Relaxed crystal structures

Fe14GaSi (P4/mmm), relaxed in r2SCAN:
{"group": "P4/mmm", "cell": {"a": 4.961, "c": 7.779}, "sites": [["Fe", "1a", 0, 0, 0], ["Fe", "1c", 0.5, 0.5, 0], ["Fe", "2e", 0, 0.5, 0.5], ["Fe", "2f", 0, 0.5, 0], ["Fe", "8r", 0.2513, 0.2513, 0.2551], ["Ga", "1b", 0, 0, 0.5], ["Si", "1d", 0.5, 0.5, 0.5]]}

Fe6GaSi (P4/mmm), relaxed in r2SCAN:
{"group": "P4/mmm", "cell": {"a": 4.197, "c": 5.332}, "sites": [["Fe", "1a", 0, 0, 0], ["Fe", "1d", 0.5, 0.5, 0.5], ["Fe", "4i", 0, 0.5, 0.2402], ["Ga", "1b", 0, 0, 0.5], ["Si", "1c", 0.5, 0.5, 0]]}
